Relaxed point defects in Ca6Sn2O (Fm-3m)

Each is one defect in a periodic cell, named by the atoms that it adds and removes. Nearby atoms may have rearranged, and its site needn't be the most stable one. Unless it was free, the lattice is the bulk crystal's, which may come from another functional.

One interstitial B atom (BCa36O6Sn12, charge +3), relaxed in r2SCAN:
55
Lattice="9.8309 -4.9154 4.9154 9.8309 4.9154 -4.9154 4.9154 9.8309 4.9154" pbc="T T T"
Ca 9.786 4.987 -2.528
Sn 7.375 2.474 -2.44
Sn 12.284 7.367 -2.442
Ca 7.458 0.028 0.011
Ca 17.209 0.058 0.043
O 19.568 0.089 0.007
Ca 2.357 0.219 -0.01
Ca 9.802 2.395 -0.004
Ca 4.96 2.532 0.002
Ca 14.792 2.527 -0.001
O 4.923 4.92 0.026
Ca 7.321 4.895 -0.016
Ca 12.347 4.934 0.009
O 14.745 4.905 -0.028
Ca 17.157 4.989 -0.041
Ca 14.701 7.293 -0.007
Ca 9.859 7.433 -0.001
O 9.819 9.823 0.034
Ca 12.21 9.802 -0.019
Ca 14.535 12.391 -0.001
Sn 17.196 12.298 2.245
Ca 9.875 -0.009 2.381
Sn 12.316 2.429 2.381
Sn 7.376 2.465 2.435
Ca 4.907 4.888 2.431
Ca 14.788 4.898 2.392
Sn 12.286 7.358 2.433
Ca 19.749 9.762 2.369
Ca 9.867 9.856 2.434
Sn 7.366 -2.432 2.47
Ca 4.926 0.027 2.483
Ca 14.705 0.015 2.521
Sn 17.176 2.486 2.524
Ca 9.876 4.844 2.527
Ca 19.618 4.925 2.532
Sn 17.203 7.376 2.471
Ca 14.712 9.809 2.478
Sn 7.382 7.364 2.664
Ca 9.731 -2.452 4.933
Ca 12.342 -0.075 4.949
Ca 14.697 2.382 4.908
Ca 9.93 2.452 4.893
Ca 7.477 4.695 4.921
O 9.929 4.825 4.907
Ca 12.288 4.858 4.865
Ca 17.249 4.966 4.944
Ca 10.04 7.271 4.911
Ca 19.676 7.316 4.925
B 7.372 7.372 4.912
Ca 14.731 7.427 4.896
O 14.765 9.835 4.878
Ca 17.166 9.78 4.88
Sn 12.292 2.432 7.353
Sn 17.202 7.373 7.351
Ca 14.662 4.986 7.459

One interstitial B atom (BCa36O6Sn12, charge +1), loosely relaxed in r2SCAN:
55
Lattice="9.8309 -4.9154 4.9154 9.8309 4.9154 -4.9154 4.9154 9.8309 4.9154" pbc="T T T"
Sn 7.349 2.479 -2.478
Ca 9.769 5.041 -2.535
Sn 12.283 7.389 -2.474
Sn 11.882 2.853 -2.435
Ca 14.753 2.492 -0.233
Ca 4.949 2.523 -0.103
Ca 7.299 4.941 -0.068
O 14.743 4.915 -0.06
Ca 17.167 4.913 -0.144
Ca 9.831 7.458 -0.054
Ca 12.241 9.814 -0.07
Ca 14.726 12.379 -0.098
Ca 17.27 0.011 0.034
O 9.834 9.814 0.015
Ca 7.416 -0.07 0.079
Ca 9.745 2.435 0.09
Ca 12.317 4.981 0.108
Ca 14.786 7.325 0.091
Ca 9.981 -0.1 2.313
Ca 14.863 4.772 2.332
Ca 20.005 9.394 2.289
Sn 12.325 2.423 2.351
Sn 7.35 2.456 2.429
Sn 17.196 2.458 2.417
Ca 5.04 4.85 2.435
Sn 12.291 7.391 2.433
Ca 14.676 0.094 2.509
Ca 4.842 0.178 2.493
Ca 9.694 5.044 2.518
Ca 19.601 4.985 2.494
Sn 17.233 7.308 2.451
Sn 7.364 7.389 2.499
Ca 9.886 9.678 2.451
Ca 14.587 9.913 2.501
B 18.298 11.179 2.556
Ca 9.867 2.445 4.648
Ca 12.281 4.917 4.663
Ca 17.199 9.818 4.702
O 9.934 4.793 4.827
Ca 14.781 7.412 4.774
Ca 7.284 9.919 4.801
O 9.793 -4.86 4.871
Ca 9.812 -2.47 4.89
O 14.758 0.002 4.9
O 14.755 9.839 4.851
Ca 12.364 -0.032 4.988
Ca 14.735 2.391 4.984
Ca 17.251 4.884 4.975
Ca 19.653 7.246 5.058
Ca 7.519 4.899 5.174
Ca 9.792 7.216 5.193
Sn 12.323 7.352 7.344
Sn 17.21 7.378 7.327
Sn 12.4 2.333 7.378
Ca 14.654 4.982 7.382

One interstitial B atom (BCa36O6Sn12, charge -1, atomic moments summing to 1 μB), loosely relaxed in r2SCAN:
55
Lattice="9.8309 -4.9154 4.9154 9.8309 4.9154 -4.9154 4.9154 9.8309 4.9154" pbc="T T T"
Ca 9.868 4.927 -2.501
Sn 12.305 7.397 -2.471
Ca 2.406 0.04 -0.035
Ca 17.264 -0.025 0.035
Ca 9.777 2.332 -0.003
Ca 4.959 2.523 0.01
Ca 14.785 2.515 0.006
B 9.831 4.916 -0.003
Ca 12.327 4.873 0.036
O 14.774 4.913 -0.005
Ca 17.147 4.946 -0.031
Ca 7.333 4.959 -0.036
Ca 14.705 7.312 -0.012
Ca 9.886 7.501 0.001
Ca 12.242 9.897 -0.04
Ca 14.79 12.36 0.014
Ca 9.874 -0.026 2.407
Sn 17.199 2.481 2.443
Ca 4.954 4.919 2.397
Ca 14.785 4.904 2.393
Ca 19.706 9.837 2.402
Ca 9.867 9.856 2.399
Sn 12.273 12.269 2.443
Sn 17.219 12.27 2.449
Sn 7.385 -2.454 2.46
Sn 12.284 -2.459 2.464
Ca 4.877 0 2.513
Ca 14.711 0.012 2.517
Sn 7.361 2.436 2.474
Sn 12.298 2.437 2.472
Ca 9.795 4.904 2.494
Ca 19.623 4.945 2.504
Sn 7.358 7.397 2.468
Sn 12.309 7.393 2.472
Sn 17.205 7.377 2.452
Ca 14.712 9.809 2.512
Ca 9.792 -2.513 4.921
Ca 12.345 -0.026 4.948
O 14.716 0.006 4.915
Ca 14.711 2.404 4.909
Ca 9.871 2.513 4.911
Ca 7.426 4.88 4.947
O 9.837 4.903 4.946
Ca 12.229 4.94 4.88
Ca 17.26 4.898 4.94
O 19.656 4.993 4.902
Ca 9.789 7.302 4.904
Ca 19.624 7.349 4.915
Ca 14.786 7.4 4.915
O 14.754 9.755 4.924
Ca 17.15 9.85 4.888
Ca 12.337 9.768 4.955
Sn 12.286 2.459 7.373
Ca 14.702 4.912 7.42
O 14.741 4.928 9.792

One interstitial B atom (BCa36O6Sn12, charge -3), relaxed in r2SCAN:
55
Lattice="9.8309 -4.9154 4.9154 9.8309 4.9154 -4.9154 4.9154 9.8309 4.9154" pbc="T T T"
Ca 9.857 4.917 -2.457
Sn 12.332 7.426 -2.51
Ca 2.392 0.021 -0.014
Ca 7.439 -0.014 0.018
Ca 12.223 0.037 -0.004
Ca 17.269 -0.004 0.033
Ca 4.95 2.528 0.004
Ca 9.806 2.464 0.001
Ca 14.759 2.53 0.007
Ca 7.378 4.94 -0.023
B 9.83 4.916 -0.003
Ca 12.281 4.893 0.021
O 14.798 4.92 -0.005
Ca 17.147 4.935 -0.015
Ca 14.715 7.307 -0.004
Ca 9.859 7.369 -0.004
Ca 12.223 9.848 -0.021
Ca 14.772 12.366 0.019
Ca 9.853 0.005 2.39
Sn 17.164 2.513 2.409
Ca 4.95 4.911 2.386
Ca 9.806 4.915 2.449
Ca 14.758 4.905 2.385
Ca 9.856 9.816 2.379
Ca 19.686 9.842 2.407
Sn 12.237 12.245 2.404
Sn 17.259 12.234 2.413
Ca 4.884 0.007 2.522
Ca 14.737 0.009 2.525
Sn 7.336 2.405 2.512
Sn 12.335 2.407 2.511
Ca 19.644 4.913 2.518
Sn 7.32 7.433 2.503
Sn 12.346 7.415 2.515
Sn 17.212 7.374 2.466
Ca 14.723 9.853 2.53
Ca 9.81 -2.523 4.92
Ca 12.342 -0.015 4.932
O 14.692 0 4.914
Ca 14.737 2.388 4.906
Ca 9.852 2.524 4.911
Ca 7.437 4.895 4.93
Ca 12.224 4.923 4.881
Ca 17.268 4.879 4.92
O 19.643 4.985 4.888
Ca 9.809 7.299 4.901
Ca 19.638 7.328 4.925
Ca 14.773 7.42 4.906
O 14.764 9.762 4.936
O 9.848 4.893 4.98
Sn 12.285 2.465 7.374
Ca 14.723 4.91 7.414
Sn 12.302 7.37 7.374
Sn 17.194 7.373 7.369
O 14.728 4.939 9.756

One interstitial B atom (BCa36O6Sn12, charge -2, atomic moments summing to 0.5 μB), relaxed in r2SCAN:
55
Lattice="9.8309 -4.9154 4.9154 9.8309 4.9154 -4.9154 4.9154 9.8309 4.9154" pbc="T T T"
Ca 9.877 4.923 -2.519
Sn 12.321 7.415 -2.497
Ca 12.229 0.03 -0.013
Ca 17.265 -0.011 0.027
Ca 9.784 2.4 0.004
Ca 4.976 2.529 0.006
Ca 14.753 2.529 0.008
Ca 7.415 4.949 -0.031
B 9.831 4.916 -0.003
Ca 12.247 4.884 0.03
O 14.762 4.917 -0.002
Ca 17.13 4.943 -0.024
Ca 14.686 7.306 -0.007
Ca 9.878 7.433 -0.004
Ca 12.236 9.877 -0.038
Ca 14.787 12.359 0.003
Ca 9.865 -0.005 2.404
Sn 17.177 2.501 2.418
Ca 4.975 4.912 2.386
Ca 14.751 4.907 2.387
Ca 9.872 9.832 2.385
Ca 19.695 9.84 2.414
Sn 17.24 12.249 2.423
Sn 12.255 12.257 2.415
Sn 7.379 -2.458 2.458
Ca 4.857 0.005 2.524
Ca 14.743 0.007 2.524
Sn 7.344 2.418 2.501
Sn 12.32 2.419 2.499
Ca 9.787 4.91 2.513
Ca 19.631 4.923 2.506
Sn 7.335 7.418 2.494
Sn 12.329 7.404 2.502
Sn 17.204 7.373 2.463
Ca 14.706 9.834 2.525
Ca 9.799 -2.511 4.908
Ca 12.362 -0.023 4.941
O 14.73 0.003 4.913
Ca 14.744 2.39 4.903
Ca 9.865 2.512 4.924
Ca 12.23 4.929 4.886
Ca 17.264 4.886 4.928
O 19.651 4.982 4.893
Ca 9.793 7.305 4.913
Ca 19.628 7.336 4.921
Ca 14.782 7.412 4.91
O 14.758 9.765 4.932
Ca 7.322 9.875 4.87
Ca 7.427 4.876 4.959
O 9.843 4.899 4.977
Ca 12.341 9.786 4.954
Sn 12.291 2.462 7.375
Ca 14.714 4.911 7.408
Sn 17.199 7.374 7.37
O 14.736 4.933 9.76

One interstitial B atom (BCa36O6Sn12, atomic moments summing to 0.4 μB), loosely relaxed in r2SCAN:
55
Lattice="9.8309 -4.9154 4.9154 9.8309 4.9154 -4.9154 4.9154 9.8309 4.9154" pbc="T T T"
Sn 7.354 2.47 -2.464
Ca 9.775 5.049 -2.524
Sn 12.27 7.398 -2.467
Sn 11.887 2.855 -2.426
Ca 14.721 2.46 -0.24
Ca 17.155 4.894 -0.161
Ca 4.954 2.52 -0.085
Ca 7.296 4.937 -0.081
O 14.736 4.921 -0.061
Ca 12.234 9.819 -0.071
Ca 14.726 12.396 -0.083
Ca 9.83 7.449 -0.038
O 9.828 9.81 0.011
Ca 7.414 -0.069 0.09
Ca 17.249 0.015 0.064
Ca 9.75 2.441 0.082
Ca 12.306 4.97 0.112
Ca 14.797 7.323 0.075
Ca 10.024 -0.091 2.301
Ca 14.872 4.764 2.322
Ca 20.037 9.399 2.292
Sn 7.368 2.441 2.431
Sn 12.321 2.432 2.363
Sn 17.203 2.456 2.43
Ca 5.064 4.856 2.442
Sn 17.233 7.315 2.44
Sn 12.309 7.376 2.431
Ca 14.658 0.068 2.498
Ca 4.807 0.159 2.498
Ca 9.669 5.041 2.507
Ca 19.59 4.983 2.488
Sn 7.363 7.388 2.493
Ca 9.894 9.689 2.451
Ca 14.57 9.924 2.508
B 18.36 11.186 2.531
Ca 9.861 2.445 4.668
Ca 12.276 4.922 4.664
Ca 17.23 9.867 4.652
O 9.95 4.772 4.795
Ca 14.812 7.424 4.776
Ca 7.262 9.904 4.801
O 9.771 -4.843 4.858
Ca 9.8 -2.469 4.885
O 14.754 0 4.904
O 14.752 9.837 4.853
Ca 12.364 -0.037 4.996
Ca 14.73 2.389 4.972
Ca 17.248 4.882 4.985
Ca 19.644 7.25 5.065
Ca 7.529 4.953 5.211
Ca 9.766 7.211 5.189
Sn 12.32 7.361 7.339
Sn 17.218 7.357 7.342
Sn 12.415 2.319 7.373
Ca 14.632 4.977 7.378

One interstitial B atom (BCa36O6Sn12, charge +2, atomic moments summing to 0.5 μB), relaxed in r2SCAN:
55
Lattice="9.8309 -4.9154 4.9154 9.8309 4.9154 -4.9154 4.9154 9.8309 4.9154" pbc="T T T"
Ca 9.792 4.978 -2.513
Sn 7.367 2.458 -2.447
Sn 12.299 7.376 -2.442
Ca 7.46 0.013 0.012
Ca 17.211 0.044 0.04
O 19.572 0.087 0.012
Ca 2.345 0.181 -0.021
Ca 9.806 2.404 -0.029
Ca 4.958 2.536 -0.001
Ca 14.787 2.522 -0.017
O 4.924 4.919 0.027
Ca 7.327 4.903 0.003
Ca 12.339 4.928 -0.009
O 14.742 4.907 -0.031
Ca 17.154 4.981 -0.041
Ca 14.704 7.289 -0.005
Ca 9.856 7.426 0.024
O 9.817 9.823 0.032
Ca 12.205 9.815 -0.02
Ca 14.574 12.404 0.006
Sn 17.201 12.286 2.311
Ca 9.882 0 2.377
Sn 12.311 2.436 2.387
Sn 7.363 2.454 2.435
Ca 4.919 4.9 2.424
Ca 14.782 4.893 2.393
Sn 12.294 7.374 2.439
Ca 9.856 9.847 2.424
Ca 19.737 9.778 2.382
Sn 7.37 -2.437 2.464
Ca 4.914 0.015 2.486
Ca 14.711 0.019 2.518
Sn 17.182 2.478 2.52
Ca 9.871 4.852 2.511
Ca 19.611 4.915 2.534
Sn 17.206 7.362 2.463
Ca 14.722 9.817 2.487
Sn 7.377 7.375 2.6
Ca 9.743 -2.461 4.923
Ca 14.706 2.389 4.927
Ca 9.92 2.46 4.903
Ca 7.49 4.731 4.93
O 9.924 4.828 4.901
Ca 12.286 4.873 4.87
Ca 10.002 7.259 4.904
Ca 19.665 7.317 4.928
B 7.371 7.37 4.913
Ca 14.744 7.428 4.893
O 14.764 9.837 4.879
Ca 17.171 9.796 4.868
Ca 12.342 -0.066 4.951
Ca 17.24 4.95 4.956
Sn 12.288 2.437 7.362
Ca 14.672 4.973 7.447
Sn 17.204 7.384 7.36
